Relaxed surfaces of Ru2PGe (P21/m)

Miller indices refer to the conventional cell with roughly a = 5.7 Å, b = 3.1 Å, c = 6.3 Å, beta = 90.3°. A slab's termination, or an adsorbate's site, needn't be the most stable one. Unless it was free, the lattice is the bulk crystal's, which may come from another functional.

A (011) slab (8 Ge, 8 P and 16 Ru atoms), relaxed in r2SCAN:
32
Lattice="5.7139 0 0 -0.0839 7.1056 0 0 0 24.3727" pbc="T T F"
Ge 3.921 0.747 7.334
P 4.551 4.291 7.328
Ru 2.78 5.623 8.016
Ru 5.682 2.34 8.113
Ru 5.553 6.167 8.219
Ru 2.902 2.819 8.304
Ge 1.711 0.686 8.729
P 1.093 4.294 8.817
P 4.521 2.872 9.968
Ge 3.899 6.498 10.006
Ru 2.724 4.333 10.661
Ru 0.042 0.985 10.776
Ru 5.61 4.778 10.865
Ru 2.896 1.469 10.989
Ge 1.64 6.429 11.633
P 1.08 2.924 11.667
P 4.55 1.577 12.706
Ge 3.906 5.177 12.74
Ru 2.734 3.032 13.384
Ru -0.064 6.829 13.508
Ru 5.588 3.516 13.596
Ru 2.906 0.167 13.711
P 1.109 1.628 14.405
Ge 1.647 5.109 14.367
P 4.537 0.207 15.555
Ge 3.919 3.815 15.643
Ru 2.728 1.682 16.068
Ru -0.007 5.44 16.154
Ru 5.661 2.161 16.259
Ru 2.766 5.983 16.357
P 1.079 0.21 17.045
Ge 1.709 3.753 17.039

A (001) slab (4 Ge, 4 P and 8 Ru atoms), relaxed in r2SCAN:
16
Lattice="3.0421 0 0 0 5.7139 0 0 0 26.5907" pbc="T T F"
Ge 2.282 1.732 7.274
Ru 0.761 0.108 8.462
Ru 0.761 2.98 8.841
P 2.282 4.582 9.708
P 0.761 1.181 10.466
Ru 2.282 2.825 11.278
Ru 2.282 5.703 11.849
Ge 0.761 3.971 12.963
Ge 2.282 1.743 13.627
Ru 0.761 0.011 14.741
Ru 0.761 2.889 15.313
P 2.282 4.533 16.125
P 0.761 1.132 16.883
Ru 2.282 2.734 17.749
Ru 2.282 5.606 18.129
Ge 0.761 3.982 19.316
